Relaxed structures: Ta2NbMoTe8

The amount of P in Ta2NbMoTe8 was varied, by putting it in place of one Te atom (site 4 of 4) in cells of 48, 24 and 12 atoms. In each cell the atoms and the lattice relaxed.

Ta2NbMoTe8 (Imm2), relaxed in rVV10:
{"group": "Imm2", "cell": {"a": 3.72, "b": 27.496, "c": 6.443}, "sites": [["Mo", "2b", 0, 0.5, 0.9921], ["Nb", "2a", 0, 0, 0.0084], ["Ta", "4d", 0, 0.2498, 0.0002], ["Te", "4d", 0, 0.0641, 0.6632], ["Te", "4d", 0, 0.1831, 0.3341], ["Te", "4d", 0, 0.3173, 0.3329], ["Te", "4d", 0, 0.4328, 0.6701]]}

P substituting for Te (site 4 of 4) in Ta2NbMoTe8 (Imm2), 3.12% P, relaxed in r2SCAN+rVV10:
48
Lattice="7.3105 0.0023 -6.3407 7.3067 -0.0029 6.3364 -1.8257 -13.6755 -3.1634" pbc="T T T"
Te 5.481 -11.991 -7.373
Ta 7.299 -6.822 -6.444
Te 5.474 -8.597 -5.293
Te 5.476 -5.024 -5.299
Te 9.109 -8.587 -5.249
Te 9.113 -5.042 -5.246
Te 7.309 -11.873 -4.258
Te 10.971 -11.773 -4.268
Te 3.66 -11.893 -4.241
Te 7.296 -1.762 -4.238
Ta 1.721 -6.823 -3.06
Ta 5.47 -6.82 -3.148
Mo 5.485 -0.043 -3.114
Mo 9.122 -0.049 -3.096
Ta 9.212 -6.822 -3.028
Te -0.008 -8.74 -2.103
Te 3.636 -8.66 -2.131
Te 10.986 -8.714 -2.111
Te 7.308 -8.648 -2.114
Te 3.634 -4.993 -2.135
Te 7.309 -5.001 -2.119
Te 11.004 -4.932 -2.112
Te 1.809 -1.87 -1.081
Te 5.485 -1.875 -1.085
Te 9.163 -1.876 -1.082
P 12.792 -1.391 -1.095
Te 1.818 -12.001 -1.023
Te 5.497 -11.994 -1.03
Te 9.146 -11.988 -1.037
Ta 3.567 -6.822 -0.077
Ta 10.931 -6.823 -0.097
Nb 7.319 -0.052 -0.076
Nb 3.652 -0.049 -0.076
Nb 11.009 -0.028 -0.124
Ta 7.424 -6.817 -0.036
Te 5.481 -8.547 1.047
Te 9.157 -8.629 1.088
Te 5.477 -5.097 1.064
Te 9.157 -5.011 1.093
Te 7.312 -11.876 2.079
Te 10.979 -1.758 2.099
Te 3.663 -1.762 2.153
Te 7.304 -1.765 2.152
Mo 9.15 -0.045 3.238
Ta 5.524 -6.842 3.26
Mo 5.487 -0.053 3.3
Te 7.28 -4.913 4.231
Nb 7.266 -0.034 6.217

P substituting for Te (site 4 of 4) in Ta2NbMoTe8 (Imm2), 3.12% P, relaxed in rVV10:
48
Lattice="7.4189 0.0012 -6.4339 7.4147 -0.0038 6.4291 -1.8508 -13.7309 -3.2098" pbc="T T T"
Te 5.564 -12.015 -7.483
Ta 7.386 -6.853 -6.532
Te 5.554 -8.666 -5.366
Te 5.556 -5.017 -5.372
Te 9.247 -8.639 -5.331
Te 9.252 -5.057 -5.328
Te 3.715 -11.922 -4.302
Te 7.418 -11.902 -4.319
Te 11.134 -11.805 -4.33
Te 7.406 -1.792 -4.302
Ta 5.553 -6.855 -3.19
Mo 5.565 -0.042 -3.164
Mo 9.261 -0.047 -3.152
Ta 1.76 -6.856 -3.119
Ta 9.358 -6.854 -3.076
Te 3.692 -8.727 -2.161
Te 7.421 -8.713 -2.151
Te 3.691 -4.995 -2.165
Te 7.422 -5.005 -2.156
Te -0.008 -8.794 -2.136
Te 11.146 -8.787 -2.138
Te 11.167 -4.925 -2.138
Te 9.281 -12.011 -1.054
Te 1.837 -1.892 -1.094
Te 5.565 -1.897 -1.096
Te 9.294 -1.896 -1.096
P 12.98 -1.38 -1.109
Te 1.848 -12.019 -1.041
Te 5.578 -12.012 -1.047
Ta 3.645 -6.855 -0.076
Ta 11.106 -6.856 -0.099
Nb 3.705 -0.045 -0.067
Nb 7.424 -0.047 -0.066
Nb 11.164 -0.026 -0.117
Ta 7.529 -6.852 -0.045
Te 9.294 -8.689 1.098
Te 5.569 -8.611 1.068
Te 5.566 -5.101 1.085
Te 9.294 -5.018 1.104
Te 7.422 -11.904 2.111
Te 11.138 -1.788 2.128
Te 3.716 -1.796 2.181
Te 7.41 -1.796 2.18
Ta 5.584 -6.875 3.319
Mo 5.566 -0.051 3.333
Mo 9.281 -0.043 3.278
Te 7.387 -4.924 4.291
Nb 7.38 -0.032 6.316

P substituting for Te (site 4 of 4) in Ta2NbMoTe8 (Imm2), 6.25% P, relaxed in r2SCAN+rVV10:
24
Lattice="-7.3175 0.0044 0.0008 -3.6594 0.0027 6.3167 1.8211 13.5733 3.1588" pbc="T T T"
Te -7.312 1.627 2.128
Te -3.653 1.625 2.13
Ta -5.628 6.83 3.096
Ta -1.708 6.835 3.097
Te -7.332 4.989 4.235
Te -3.666 5.136 4.21
Te -3.669 8.517 4.22
Te -7.325 8.714 4.223
Te -9.144 1.752 5.223
Te -5.477 1.874 5.226
Te -5.484 11.782 5.277
Te -1.843 11.781 5.277
Ta -7.331 6.853 6.317
Mo -7.321 13.479 6.392
Ta -3.666 6.817 6.466
Mo -3.662 13.468 6.485
Te -9.137 4.978 7.369
Te -5.521 4.985 7.37
Te -9.157 8.695 7.371
Te -5.496 8.691 7.367
Te -7.322 11.672 8.418
P -3.665 12.06 8.391
Nb -5.415 13.487 9.339
Nb -1.909 13.482 9.339

P substituting for Te (site 4 of 4) in Ta2NbMoTe8 (Imm2), 6.25% P, relaxed in rVV10:
24
Lattice="-7.4266 0.0041 0.0003 -3.7135 0.0032 6.4088 1.8492 13.6403 3.2067" pbc="T T T"
Te -7.419 1.664 2.155
Te -3.706 1.661 2.158
Ta -5.715 6.852 3.135
Ta -1.731 6.858 3.137
Te -7.442 4.985 4.296
Te -3.721 5.136 4.271
Te -3.724 8.561 4.283
Te -7.434 8.766 4.283
Te -9.281 1.791 5.302
Te -5.557 1.911 5.305
Te -5.564 11.829 5.352
Te -1.868 11.83 5.35
Ta -7.441 6.876 6.414
Mo -7.427 13.556 6.487
Ta -3.719 6.836 6.568
Mo -3.716 13.541 6.579
Te -9.272 4.965 7.477
Te -5.603 4.973 7.478
Te -5.575 8.748 7.474
Te -9.297 8.753 7.478
Te -7.429 11.719 8.546
P -3.717 12.133 8.519
Nb -5.497 13.565 9.478
Nb -1.933 13.56 9.481

P substituting for Te (site 4 of 4) in Ta2NbMoTe8 (Imm2), 12.5% P, relaxed in r2SCAN+rVV10:
12
Lattice="-3.6457 0 0 0 0.0327 -6.2882 1.8228 -13.3359 -3.0753" pbc="T T T"
Te -1.823 -11.823 -7.289
Ta 0 -6.529 -6.312
Te -1.823 -8.284 -5.143
Te -1.823 -4.786 -5.135
Te 0 -11.586 -4.22
Te 0 -1.867 -4.239
Mo -1.823 -0.22 -3.034
Ta -1.823 -6.528 -2.934
Te 0 -8.434 -2.031
Te 0 -4.637 -1.995
P -1.823 -1.617 -1.117
Nb 0 -0.221 -0.236

P substituting for Te (site 4 of 4) in Ta2NbMoTe8 (Imm2), 12.5% P, relaxed in rVV10:
12
Lattice="-3.699 0 0 0 0.0321 -6.3791 1.8495 -13.4381 -3.1217" pbc="T T T"
Te -1.85 -11.877 -7.404
Ta 0 -6.609 -6.403
Te -1.85 -8.388 -5.217
Te -1.85 -4.835 -5.207
Te 0 -11.634 -4.281
Te 0 -1.872 -4.307
Mo -1.85 -0.198 -3.077
Ta -1.85 -6.607 -2.973
Te 0 -8.544 -2.059
Te 0 -4.678 -2.02
P -1.85 -1.605 -1.131
Nb 0 -0.2 -0.246
